Relaxed point defects in CdAl2O4 (Fd-3m)

Each is one defect in a periodic cell, named by the atoms that it adds and removes. Nearby atoms may have rearranged, and its site needn't be the most stable one. Unless it was free, the lattice is the bulk crystal's, which may come from another functional.

O in place of one Al atom (Al23Cd12O49, charge -1), loosely relaxed in r2SCAN:
84
Lattice="-8.3763 -4.1882 4.1882 -4.1882 4.1882 8.3763 -4.1882 8.3763 -4.1882" pbc="T T T"
Al -4.096 6.357 -2.026
O -6.076 6.477 -1.918
O -3.814 4.586 -1.764
O -10.18 4.095 -0.243
Al -8.31 4.184 -0.085
O -6.226 8.233 -0.148
Al -2.09 2.091 -0.001
O -8.172 6.042 0.027
Al -6.282 6.294 -0.013
O -4.428 6.553 -0.049
O -4.04 1.928 0.141
O -6.404 4.352 0.146
Cd -7.38 1.023 1.029
Cd -11.576 5.042 0.975
Cd -7.386 9.464 1.181
O -8.718 8.013 1.815
O -4.041 0.172 1.894
O -2.305 1.917 1.911
O -8.194 4.387 1.882
O -6.502 6.123 1.902
Al -8.432 6.262 1.898
O -10.509 2.074 2.02
Al -2.117 0.015 2.115
Al -10.425 0.108 2.143
Al -4.217 2.1 2.069
Al -6.279 4.2 2.052
O -6.139 2.272 2.249
O -8.496 -0.189 2.326
O -4.374 4.027 2.257
O -10.404 6.314 2.257
O -12.793 4.103 2.387
Cd -5.239 -1.053 3.124
Cd -9.305 3.235 3.228
Cd -5.386 7.361 3.187
O -8.531 -1.987 4.009
O -4.38 2.273 4.007
O -6.156 4.038 3.999
O -8.688 6.389 3.954
O -10.323 8.048 3.954
O -10.194 -0.208 4.135
Al -10.659 6.095 4.118
Al -8.362 -0.04 4.194
Al -6.289 2.094 4.164
Al -4.205 4.197 4.176
O -6.509 0.168 4.267
Al -12.689 4.19 4.263
O -8.196 1.914 4.405
O -10.719 4.285 4.389
O -12.484 6.091 4.375
O -8.914 7.81 4.366
O -6.148 8.717 4.531
O -8.048 10.686 4.548
Cd -11.548 1.033 5.144
Cd -11.436 9.477 5.219
Cd -7.299 5.279 5.273
O -10.646 6.089 6.048
Al -6.274 -0.072 6.12
O -8.147 0.135 6.149
O -6.423 1.883 6.095
O -4.035 4.353 6.095
O -12.432 4.373 6.167
Al -8.366 2.075 6.282
Al -10.51 4.153 6.291
Al -12.574 6.285 6.295
O -12.685 8.197 6.334
O -10.302 2.23 6.446
O -8.558 4.016 6.42
O -14.475 6.48 6.479
O -6.114 6.498 6.467
Cd -9.386 7.355 7.176
Cd -9.467 -1.053 7.289
Cd -5.194 3.045 7.36
O -8.525 2.254 8.181
O -10.298 4.003 8.191
O -12.64 6.523 8.164
Al -10.494 2.083 8.352
Al -8.376 4.203 8.359
O -10.657 0.167 8.525
O -12.422 1.928 8.526
O -6.459 4.351 8.526
Al -14.625 6.327 8.456
O -10.639 1.921 10.258
Al -10.453 0.008 10.445
Al -12.565 2.092 10.468

O in place of one Al atom (Al23Cd12O49, charge -3), loosely relaxed in r2SCAN:
84
Lattice="-8.3763 -4.1882 4.1882 -4.1882 4.1882 8.3763 -4.1882 8.3763 -4.1882" pbc="T T T"
Al -4.078 6.412 -1.99
O -6.076 6.542 -1.886
O -3.732 4.669 -1.72
O -10.118 4.124 -0.268
Al -8.252 4.185 -0.115
O -6.245 8.254 -0.101
Al -2.084 2.088 -0.03
Al -6.283 6.304 0.002
O -4.44 6.565 -0.026
O -4.034 1.944 0.095
O -6.33 4.358 0.08
O -8.146 6.05 0.052
Cd -11.62 4.961 0.918
Cd -7.362 1.04 1.017
Cd -7.432 9.423 1.266
O -8.119 4.262 1.753
O -4.039 0.177 1.878
O -2.296 1.932 1.898
O -6.484 6.072 1.913
Al -4.198 2.098 2.048
Al -6.254 4.171 2.019
Al -8.467 6.173 2.008
O -8.713 7.967 1.951
Al -10.485 8.228 1.984
Al -2.114 0.031 2.139
O -10.4 2.121 2.057
O -10.462 6.289 2.112
Al -10.372 0.17 2.158
O -6.094 2.248 2.24
O -4.346 4.013 2.249
O -8.454 -0.197 2.316
O -12.812 4.146 2.433
Cd -5.218 -1.069 3.138
Cd -5.457 7.344 3.223
Cd -9.248 3.387 3.287
O -8.776 5.88 3.788
O -10.675 7.935 3.841
O -8.53 -1.993 3.986
O -4.35 2.248 4.014
O -6.123 4.015 4.011
O -10.173 -0.206 4.107
Al -10.554 6.09 4.095
Al -8.339 -0.036 4.185
Al -6.267 2.089 4.174
Al -4.202 4.175 4.182
O -6.475 0.163 4.281
Al -12.697 4.201 4.304
O -8.169 1.93 4.37
O -10.807 4.226 4.421
O -12.49 6.05 4.405
O -7.944 10.881 4.613
O -9.546 8.478 4.727
Cd -11.541 1.025 5.111
Cd -7.345 5.384 5.206
Cd -11.446 9.525 5.241
O -8.208 0.145 6.068
O -6.426 1.858 6.105
O -4.024 4.327 6.11
O -10.647 6.028 6.071
O -12.47 4.348 6.223
Al -8.363 2.074 6.259
Al -10.526 4.141 6.288
Al -12.556 6.267 6.278
O -12.672 8.186 6.319
Al -14.616 8.371 6.252
O -10.31 2.219 6.439
O -8.539 4.002 6.409
O -6.094 6.499 6.443
O -14.475 6.48 6.483
Cd -9.348 7.406 6.982
Cd -9.399 -1.075 7.31
Cd -5.185 2.945 7.391
O -12.609 6.519 8.134
O -8.536 2.252 8.166
O -10.298 3.99 8.19
Al -10.485 2.074 8.341
Al -8.367 4.208 8.322
O -10.647 0.155 8.517
O -12.419 1.915 8.524
O -6.445 4.347 8.514
Al -14.549 6.385 8.489
O -14.491 4.585 8.737
O -10.626 1.914 10.249
Al -12.56 2.073 10.46

O in place of one Al atom (Al23Cd12O49, charge -5), loosely relaxed in r2SCAN:
84
Lattice="-8.3763 -4.1882 4.1882 -4.1882 4.1882 8.3763 -4.1882 8.3763 -4.1882" pbc="T T T"
Al -4.494 6.205 -2.147
O -6.417 6.624 -1.788
O -3.436 4.906 -1.444
O -10.059 4.116 -0.275
Al -8.234 4.178 -0.125
O -4.02 1.993 0.033
Al -2.046 2.065 -0.03
O -6.35 8.313 -0.035
O -6.344 4.376 0.068
O -8.229 6.057 0.132
Al -6.411 6.354 0.059
O -4.622 6.557 0.082
Cd -11.619 4.839 0.977
Cd -7.387 1.091 1.073
Cd -7.514 9.448 1.354
O -4.12 0.261 1.847
O -9.655 1.862 1.835
O -8.114 4.246 1.776
O -2.306 1.95 1.905
Al -4.203 2.154 2.013
Al -6.265 4.195 2.019
O -6.557 6.085 1.966
O -10.423 6.193 2.046
Al -8.52 6.165 2.037
O -8.778 7.982 2.036
Al -10.558 8.209 2.034
Al -10.233 0.144 2.122
Al -2.226 0.065 2.188
O -6.078 2.292 2.239
O -4.334 4.048 2.226
O -8.334 -0.347 2.302
O -12.957 4.052 2.43
Cd -5.207 -1.075 3.113
Cd -9.386 3.368 3.228
Cd -5.374 7.297 3.212
O -11.064 7.813 3.685
O -8.825 5.917 3.826
O -8.484 -2.097 4.002
O -4.346 2.263 4.009
O -6.087 4.049 4.017
O -10.074 -0.278 4.126
Al -10.623 6.137 4.059
Al -8.29 -0.061 4.153
Al -6.259 2.126 4.185
Al -4.169 4.156 4.179
O -6.45 0.181 4.289
O -8.13 2.013 4.329
Al -12.784 4.15 4.3
O -10.87 4.218 4.381
O -12.606 5.95 4.422
O -6.27 8.648 4.487
O -7.717 10.984 4.769
Cd -11.514 1.038 5.004
Cd -11.418 9.419 5.061
Cd -7.35 5.402 5.179
O -9.342 9.104 5.19
O -8.269 0.228 5.962
O -10.618 6.069 6.017
O -6.418 1.911 6.124
O -3.993 4.254 6.137
Al -8.372 2.111 6.214
O -12.438 4.34 6.248
Al -12.531 6.271 6.234
Al -10.541 4.17 6.272
O -12.672 8.183 6.281
Al -14.57 8.341 6.259
O -10.332 2.24 6.403
O -8.569 4.033 6.382
O -6.058 6.462 6.437
O -14.464 6.446 6.51
Cd -9.255 7.575 6.841
Cd -9.294 -1.05 7.286
Cd -5.108 2.793 7.547
O -12.512 6.504 8.035
O -8.567 2.287 8.136
O -10.325 4.014 8.183
Al -10.469 2.07 8.325
Al -8.392 4.236 8.295
O -10.628 0.128 8.496
O -12.388 1.87 8.542
O -6.466 4.326 8.506
Al -14.409 6.305 8.482
O -10.585 1.866 10.239
Al -12.51 1.982 10.489

O in place of one Al atom (Al23Cd12O49, charge -2, atomic moments summing to 0.9 μB), loosely relaxed in r2SCAN:
84
Lattice="-8.3763 -4.1882 4.1882 -4.1882 4.1882 8.3763 -4.1882 8.3763 -4.1882" pbc="T T T"
Al -4.063 6.415 -1.989
O -6.065 6.51 -1.911
O -3.789 4.646 -1.782
O -10.119 4.133 -0.265
Al -8.257 4.183 -0.102
O -6.246 8.238 -0.113
Al -2.085 2.082 -0.026
Al -6.278 6.296 0.01
O -4.435 6.558 -0.034
O -4.029 1.93 0.118
O -6.334 4.359 0.096
O -8.145 6.051 0.06
Cd -11.617 4.98 0.925
Cd -7.36 1.036 1.022
Cd -7.422 9.414 1.263
O -8.127 4.276 1.763
O -4.032 0.162 1.884
O -2.292 1.924 1.902
O -6.477 6.082 1.924
O -8.738 7.97 1.939
Al -6.251 4.171 2.033
Al -8.433 6.183 2.017
Al -2.112 0.029 2.13
Al -10.401 0.148 2.143
O -10.438 2.104 2.067
Al -4.194 2.089 2.066
O -6.095 2.249 2.243
O -10.534 6.352 2.184
O -8.483 -0.192 2.306
O -4.345 4.006 2.258
O -12.809 4.14 2.436
Cd -5.218 -1.072 3.138
Cd -5.432 7.357 3.228
Cd -9.252 3.367 3.28
O -8.78 5.901 3.79
O -10.559 7.984 3.915
O -8.535 -1.983 3.987
O -4.351 2.243 4.021
O -6.126 4.013 4.013
O -10.201 -0.204 4.097
Al -10.559 6.037 4.108
Al -8.367 -0.027 4.174
Al -6.271 2.095 4.169
Al -4.202 4.176 4.185
O -6.499 0.164 4.258
Al -12.698 4.197 4.306
O -8.175 1.929 4.378
O -10.805 4.214 4.429
O -12.462 6.069 4.405
O -9.37 8.449 4.482
O -7.954 10.883 4.607
Cd -11.543 1.031 5.136
Cd -7.347 5.368 5.201
Cd -11.467 9.539 5.259
Al -6.322 -0.125 6.101
O -8.206 0.148 6.082
O -6.419 1.846 6.109
O -4.025 4.338 6.108
O -10.624 6.051 6.067
O -12.46 4.364 6.221
Al -8.365 2.078 6.26
Al -10.516 4.14 6.3
Al -12.555 6.272 6.286
O -12.66 8.186 6.324
O -10.306 2.222 6.446
O -8.536 4.002 6.414
O -6.112 6.493 6.443
O -14.475 6.489 6.472
Cd -9.334 7.36 7.09
Cd -9.415 -1.08 7.306
Cd -5.184 2.981 7.364
O -12.619 6.518 8.144
O -8.53 2.248 8.169
O -10.29 3.993 8.196
Al -10.492 2.075 8.345
Al -8.36 4.202 8.33
O -10.645 0.157 8.518
O -12.421 1.918 8.521
O -6.439 4.34 8.516
Al -14.563 6.379 8.478
O -14.538 4.58 8.721
O -10.628 1.919 10.25
Al -10.438 0.003 10.438
Al -12.569 2.08 10.456

O in place of one Al atom (Al23Cd12O49, charge -4, atomic moments summing to 0.9 μB), loosely relaxed in r2SCAN:
84
Lattice="-8.3763 -4.1882 4.1882 -4.1882 4.1882 8.3763 -4.1882 8.3763 -4.1882" pbc="T T T"
Al -4.489 6.222 -2.102
O -6.365 6.602 -1.864
O -3.494 4.811 -1.509
O -10.102 4.085 -0.269
Al -8.262 4.169 -0.119
O -6.328 8.283 -0.074
Al -2.037 2.082 -0.022
Al -6.407 6.339 0.04
O -4.594 6.537 -0.022
O -4.006 1.969 0.078
O -6.361 4.375 0.079
O -8.229 6.048 0.102
Cd -11.612 4.862 0.977
Cd -7.391 1.093 1.061
Cd -7.489 9.439 1.31
O -9.771 1.886 1.847
O -8.13 4.259 1.773
O -4.102 0.246 1.863
O -2.299 1.955 1.907
O -6.543 6.091 1.935
Al -4.199 2.147 2.04
Al -6.274 4.201 2.023
Al -8.516 6.175 2.032
O -8.756 7.984 2.002
Al -10.533 8.232 2.027
Al -10.235 0.127 2.094
O -10.452 6.239 2.077
Al -2.211 0.073 2.165
O -6.083 2.294 2.236
O -4.338 4.053 2.219
O -8.35 -0.317 2.301
O -12.938 4.075 2.41
Cd -5.223 -1.061 3.122
Cd -9.361 3.366 3.238
Cd -5.38 7.296 3.2
O -10.909 7.905 3.745
O -8.811 5.921 3.818
O -8.489 -2.068 4.007
O -4.344 2.275 4.006
O -6.095 4.054 4.01
O -10.095 -0.241 4.116
Al -10.597 6.16 4.073
Al -8.297 -0.038 4.164
Al -6.261 2.129 4.179
Al -4.172 4.177 4.164
O -6.453 0.196 4.291
O -8.136 1.999 4.344
Al -12.758 4.163 4.274
O -10.859 4.219 4.38
O -12.562 5.989 4.394
O -6.268 8.643 4.47
O -7.834 10.901 4.725
Cd -11.52 1.054 5.017
Cd -11.391 9.411 5.095
Cd -7.353 5.409 5.184
O -9.273 8.856 5.399
O -8.245 0.214 5.993
O -10.636 6.051 6.025
O -6.411 1.909 6.126
O -3.993 4.29 6.114
Al -8.365 2.109 6.23
O -12.46 4.329 6.207
Al -12.543 6.265 6.231
Al -14.577 8.35 6.248
Al -10.543 4.163 6.266
O -12.68 8.191 6.292
O -10.322 2.238 6.411
O -8.558 4.032 6.397
O -6.059 6.472 6.442
O -14.472 6.453 6.486
Cd -9.292 7.414 7.049
Cd -9.316 -1.041 7.284
Cd -5.119 2.94 7.45
O -12.543 6.496 8.041
O -8.549 2.277 8.155
O -10.319 4.014 8.184
Al -10.466 2.077 8.332
Al -8.387 4.216 8.311
O -10.63 0.142 8.496
O -12.387 1.89 8.536
O -6.461 4.343 8.513
Al -14.466 6.297 8.473
O -10.589 1.876 10.244
Al -12.509 2.011 10.482

Cd in place of one O atom (Al24Cd13O47, charge +2), loosely relaxed in r2SCAN:
84
Lattice="-8.3763 -4.1882 4.1882 -4.1882 4.1882 8.3763 -4.1882 8.3763 -4.1882" pbc="T T T"
Al -4.162 6.286 -2.046
Al -6.28 8.406 -2.025
O -6.053 6.5 -1.905
O -4.301 6.494 -0.156
O -10.242 4.103 -0.079
O -6.057 8.244 -0.13
Al -2.116 2.14 -0.001
Al -8.302 4.229 0.038
Al -6.2 6.315 0.017
O -3.985 1.887 0.189
O -6.39 4.401 0.203
Cd -12.339 4.45 0.227
O -8.11 6.158 0.202
Cd -7.302 1.051 1.062
Cd -7.295 9.454 1.091
Cd -10.791 5.788 1.76
O -3.976 0.153 1.938
O -10.648 1.935 1.914
O -2.245 1.926 1.934
O -8.129 4.408 1.959
O -6.328 6.145 1.953
Al -4.158 2.082 2.118
Al -6.204 4.196 2.11
Al -8.143 6.322 2.104
O -8.576 -0.161 2.229
O -6.076 2.28 2.249
O -8.617 8.18 2.218
O -4.311 4 2.292
O -12.644 4.1 2.321
Cd -9.444 3.2 3.118
Cd -5.207 -1.057 3.169
Cd -5.154 7.37 3.223
O -10.345 8.179 3.944
O -8.536 -1.878 4.025
O -10.333 -0.161 3.985
O -4.364 2.251 4.049
O -6.091 4.02 4.029
O -8.595 6.467 3.967
Al -6.316 2.101 4.112
Al -8.408 0.029 4.154
Al -4.163 4.169 4.203
Al -8.398 8.408 4.163
O -6.489 0.183 4.302
O -8.258 1.934 4.303
Al -12.525 4.229 4.259
O -6.497 8.574 4.326
O -8.227 10.389 4.335
O -10.605 4.408 4.431
Al -10.461 6.321 4.416
O -12.362 6.158 4.451
Cd -7.348 5.24 5.214
Cd -11.5 1.051 5.26
Cd -11.473 9.453 5.265
O -6.565 1.901 5.998
O -8.261 0.183 6.073
O -8.236 8.574 6.065
Al -6.346 0.097 6.218
Al -8.451 2.101 6.246
O -12.36 4.402 6.172
O -4.004 4.354 6.201
O -10.61 6.147 6.232
Al -14.587 8.408 6.283
Al -6.298 8.381 6.264
Al -10.453 4.197 6.356
Al -12.546 6.315 6.362
O -6.121 6.455 6.441
O -10.314 2.28 6.486
O -8.534 4.02 6.469
O -14.468 6.502 6.511
O -12.692 8.245 6.507
Cd -5.417 3.008 7.142
Cd -9.394 -1.057 7.353
Cd -9.34 7.369 7.407
O -8.514 2.251 8.197
O -10.27 4.001 8.25
O -12.718 6.495 8.261
Al -10.444 2.083 8.404
Al -8.358 4.169 8.397
Al -14.608 6.287 8.402
O -10.623 0.154 8.586
O -12.373 1.887 8.577
O -6.362 4.353 8.556
O -10.626 1.928 10.317
Al -12.562 2.141 10.447

Cd in place of one O atom (Al24Cd13O47, charge +4), loosely relaxed in r2SCAN:
84
Lattice="-8.3763 -4.1882 4.1882 -4.1882 4.1882 8.3763 -4.1882 8.3763 -4.1882" pbc="T T T"
Al -4.162 6.212 -2.09
Al -6.294 8.391 -2.033
O -6.033 6.485 -1.943
O -4.279 6.473 -0.209
O -10.172 4.058 -0.125
O -6.043 8.218 -0.145
Al -2.13 2.133 0.034
Al -8.295 4.213 0.034
Al -6.192 6.293 -0.013
O -3.989 1.907 0.237
Cd -12.175 4.379 0.205
O -6.393 4.392 0.199
O -8.119 6.14 0.199
Cd -7.308 1.051 1.102
Cd -7.295 9.425 1.069
O -10.655 1.895 1.882
O -6.285 6.134 1.925
O -3.982 0.172 1.97
O -2.212 1.933 1.977
O -8.143 4.408 1.952
Cd -11.863 6.205 2.009
Al -6.201 4.195 2.109
Al -8.074 6.274 2.061
O -8.668 8.101 2.146
Al -4.172 2.092 2.156
O -8.571 -0.172 2.274
O -6.09 2.29 2.282
O -4.304 4.005 2.331
O -12.642 4.126 2.296
Cd -9.458 3.177 3.081
Cd -5.206 -1.034 3.202
Cd -5.118 7.38 3.178
O -8.639 6.405 3.878
O -10.358 8.111 3.862
O -10.328 -0.169 4.015
O -6.12 4.051 4.038
O -8.514 -1.889 4.126
Al -6.334 2.15 4.129
O -4.384 2.276 4.097
Al -8.381 8.373 4.126
Al -8.424 0.06 4.151
Al -12.512 4.174 4.239
Al -4.219 4.209 4.248
O -12.288 6.164 4.248
O -6.499 8.527 4.297
O -8.237 10.336 4.289
O -6.49 0.199 4.359
O -8.302 1.924 4.365
O -10.585 4.416 4.405
Al -10.401 6.289 4.494
Cd -7.35 5.286 5.231
Cd -11.459 9.441 5.223
Cd -11.518 1.052 5.269
O -6.609 1.996 6.022
O -8.243 8.509 6.024
O -8.184 0.046 6.127
O -12.368 4.44 6.104
Al -6.276 0.27 6.217
O -4.022 4.383 6.249
O -10.632 6.156 6.249
Al -8.475 2.188 6.275
Al -14.565 8.429 6.32
Al -6.295 8.352 6.269
Al -10.463 4.206 6.365
Al -12.539 6.323 6.379
O -10.329 2.288 6.504
O -8.556 4.075 6.488
O -6.102 6.439 6.495
O -14.447 6.482 6.464
O -12.665 8.222 6.461
Cd -5.461 3.078 7.199
Cd -9.333 7.361 7.433
Cd -9.637 -0.924 7.483
O -8.527 2.27 8.204
O -12.701 6.458 8.247
O -10.29 4.022 8.259
Al -10.475 2.141 8.45
Al -8.378 4.2 8.43
Al -14.578 6.236 8.369
O -12.405 1.929 8.611
O -6.371 4.383 8.601
O -10.697 0.249 8.676
O -10.639 1.962 10.367
Al -12.557 2.14 10.465

Cd in place of one O atom (Al24Cd13O47, charge -2), loosely relaxed in r2SCAN:
84
Lattice="-8.3763 -4.1882 4.1882 -4.1882 4.1882 8.3763 -4.1882 8.3763 -4.1882" pbc="T T T"
Al -4.18 6.3 -2.068
Al -6.289 8.394 -2.005
O -6.088 6.482 -1.892
O -10.16 4.09 -0.166
O -4.326 6.464 -0.149
O -6.102 8.215 -0.082
Al -2.118 2.13 -0.005
Al -8.254 4.2 0.02
Al -6.206 6.3 0.008
O -6.316 4.398 0.143
O -3.996 1.897 0.232
O -8.081 6.106 0.204
Cd -12.265 4.534 0.31
Cd -7.307 1.086 1.125
Cd -7.337 9.454 1.129
Cd -10.66 5.854 1.816
O -10.659 1.91 1.907
O -7.941 4.314 1.907
O -6.287 6.125 1.932
O -4.002 0.144 2.008
O -2.243 1.932 1.958
Al -4.133 2.08 2.145
Al -6.125 4.199 2.065
Al -8.125 6.229 2.139
O -8.628 -0.151 2.177
O -6.015 2.32 2.213
O -8.574 8.114 2.224
O -4.248 4.021 2.295
O -12.755 4.074 2.387
Cd -9.577 3.432 2.991
Cd -5.263 -1.068 3.309
Cd -5.195 7.335 3.264
O -10.391 -0.147 3.947
O -10.348 8.084 3.916
O -8.605 -1.809 3.971
O -4.35 2.267 4.037
O -6.038 4.051 3.996
O -8.504 6.458 4.038
Al -8.47 0.11 4.097
O -6.598 0.358 4.121
Al -6.355 2.179 4.087
Al -8.413 8.38 4.139
Al -4.117 4.169 4.211
O -8.343 2.09 4.255
Al -12.548 4.195 4.291
O -6.497 8.579 4.322
O -8.232 10.314 4.332
Al -10.423 6.183 4.379
O -12.362 6.101 4.456
O -10.675 4.272 4.634
Cd -7.332 5.161 5.245
Cd -11.411 9.417 5.195
Cd -11.452 1.099 5.255
O -8.388 0.311 5.986
O -6.569 1.909 5.983
Al -6.412 0.035 6.106
O -3.981 4.36 6.122
O -8.251 8.574 6.058
Al -8.471 2.159 6.22
O -12.427 4.41 6.244
O -10.624 6.119 6.236
Al -6.335 8.384 6.235
Al -12.544 6.306 6.349
Al -14.565 8.407 6.291
Al -10.501 4.187 6.44
O -6.15 6.458 6.424
O -8.57 4.038 6.533
O -14.447 6.5 6.492
O -12.638 8.221 6.464
O -10.345 2.296 6.563
Cd -5.379 3.037 7.187
Cd -9.291 -1.063 7.313
Cd -9.311 7.322 7.355
O -8.523 2.257 8.224
O -12.695 6.472 8.243
O -10.275 4.016 8.316
Al -10.418 2.077 8.443
Al -14.62 6.302 8.393
Al -8.359 4.162 8.453
O -10.561 0.146 8.578
O -12.334 1.897 8.578
O -6.453 4.358 8.584
O -10.606 1.935 10.33
Al -12.574 2.128 10.457

Cd in place of one O atom (Al24Cd13O47, charge -4), loosely relaxed in r2SCAN:
84
Lattice="-8.3763 -4.1882 4.1882 -4.1882 4.1882 8.3763 -4.1882 8.3763 -4.1882" pbc="T T T"
O -6.02 6.41 -2.129
Al -4.07 6.432 -2.104
Al -6.289 8.347 -2.05
Al -6.108 6.066 -0.3
O -4.302 6.38 -0.272
O -10.111 4.106 -0.25
Al -8.19 4.066 -0.204
O -7.904 5.876 -0.217
O -6.207 8.054 -0.157
O -6.214 4.136 -0.076
Al -2.133 2.089 -0.018
O -4.012 1.897 0.244
Cd -11.705 5.011 0.835
Cd -7.346 1.131 1.12
Cd -7.616 9.085 1.245
O -6.048 5.927 1.579
O -7.885 4.23 1.679
Al -7.871 6.108 1.661
Al -6.042 4.11 1.883
O -4.022 0.138 2.042
O -2.203 1.937 1.982
O -10.497 2.065 2.031
Al -10.482 0.136 2.064
O -8.622 -0.161 2.203
Al -4.091 2.047 2.198
O -5.998 2.286 2.219
O -4.191 3.948 2.287
Cd -10.269 6.565 2.305
O -12.789 4.111 2.436
O -9.24 9.168 2.92
Cd -9.58 3.819 3.01
O -7.754 6.83 3.316
Cd -5.512 7.095 3.365
Cd -5.282 -1.068 3.523
O -10.398 -0.159 3.929
O -6.066 4.164 3.898
O -8.634 -1.884 3.966
Al -8.539 0.219 4.051
O -8.428 2.234 4.122
Al -6.439 2.342 4.05
O -4.376 2.268 4.114
O -6.675 0.492 4.196
Al -4.124 4.152 4.221
Al -8.346 8.29 4.232
Al -12.754 4.043 4.365
O -6.476 8.765 4.382
O -8.002 10.96 4.542
O -12.584 5.893 4.596
Al -10.723 5.864 4.707
O -10.916 4.016 4.768
O -9.845 7.406 4.828
Cd -11.335 9.139 4.917
Cd -7.643 5.287 5.017
Cd -11.476 1.095 5.243
O -8.565 0.531 5.869
O -6.764 2.349 5.909
Al -6.629 0.535 6.125
Al -8.614 2.351 6.132
O -4.008 4.35 6.144
O -8.128 8.738 6.076
O -12.7 4.181 6.347
O -12.682 8.04 6.316
Al -14.612 8.331 6.274
Al -12.799 6.104 6.411
O -6.205 6.419 6.368
O -10.929 5.837 6.531
O -14.64 6.413 6.489
Al -10.758 4.042 6.615
O -8.741 4.129 6.574
O -10.429 2.245 6.652
Cd -9.208 7.1 7.03
Cd -9.067 -1.052 7.293
Cd -5.3 3.07 7.305
O -12.797 6.416 8.245
O -8.524 2.278 8.27
O -10.344 3.929 8.45
Al -10.407 2.029 8.534
Al -8.397 4.152 8.493
Al -14.644 6.427 8.451
O -10.56 0.117 8.575
O -12.358 1.884 8.603
O -6.462 4.367 8.583
O -10.614 1.917 10.407
Al -12.603 2.071 10.473

Cd in place of one O atom (Al24Cd13O47, charge +3, atomic moments summing to 0.6 μB), loosely relaxed in r2SCAN:
84
Lattice="-8.3763 -4.1882 4.1882 -4.1882 4.1882 8.3763 -4.1882 8.3763 -4.1882" pbc="T T T"
Al -4.158 6.286 -2.055
O -6.043 6.521 -1.918
O -4.298 6.5 -0.166
O -6.05 8.26 -0.142
Al -2.128 2.152 -0.005
O -10.243 4.121 -0.019
Al -8.305 4.237 0.033
Al -6.191 6.325 0.009
O -3.992 1.886 0.187
O -6.412 4.405 0.219
Cd -12.362 4.5 0.2
O -8.112 6.175 0.217
Cd -7.3 1.049 1.052
Cd -7.296 9.463 1.087
O -3.987 0.155 1.934
O -10.651 1.929 1.911
O -2.252 1.927 1.931
Cd -10.672 5.425 1.89
O -8.195 4.452 1.974
O -6.291 6.147 1.952
Al -4.167 2.082 2.114
Al -6.2 4.196 2.118
Al -8.069 6.358 2.101
O -8.58 -0.153 2.221
Al -2.115 0.043 2.153
O -8.647 8.16 2.192
O -6.094 2.282 2.251
O -4.317 3.995 2.288
O -12.58 4.121 2.319
Cd -5.212 -1.064 3.156
Cd -9.41 3.111 3.152
Cd -5.129 7.391 3.231
O -8.622 6.463 3.94
O -10.369 8.16 3.915
O -8.548 -1.863 4.014
O -10.342 -0.153 3.981
O -4.372 2.249 4.048
O -6.102 4.024 4.025
Al -6.307 2.096 4.113
Al -8.404 0.006 4.158
Al -4.169 4.171 4.197
Al -8.404 8.417 4.158
O -6.479 0.154 4.325
O -8.238 1.898 4.324
Al -12.528 4.236 4.257
O -6.512 8.573 4.308
O -8.229 10.395 4.333
O -10.587 4.452 4.367
O -12.344 6.175 4.45
Al -10.46 6.358 4.493
Cd -7.354 5.249 5.208
Cd -11.51 1.049 5.262
Cd -11.475 9.463 5.266
O -6.565 1.917 5.997
O -8.237 0.153 6.083
O -12.342 4.405 6.15
O -8.253 8.573 6.05
Al -6.354 0.133 6.208
O -4.004 4.359 6.198
Al -8.448 2.096 6.255
O -10.61 6.147 6.272
Al -6.301 8.376 6.261
Al -10.443 4.195 6.362
Al -12.553 6.325 6.371
O -6.13 6.462 6.432
O -10.311 2.282 6.468
O -8.537 4.023 6.46
O -14.48 6.521 6.519
O -12.705 8.26 6.512
Cd -5.416 3.018 7.146
Cd -9.406 -1.064 7.35
Cd -9.331 7.391 7.433
O -8.513 2.249 8.19
O -10.274 3.995 8.245
O -12.728 6.501 8.263
Al -10.448 2.082 8.395
Al -8.365 4.172 8.393
Al -14.617 6.287 8.403
O -10.628 0.155 8.575
O -12.375 1.886 8.57
O -6.364 4.359 8.558
O -10.631 1.927 10.31
Al -10.41 0.042 10.447
Al -12.567 2.152 10.434
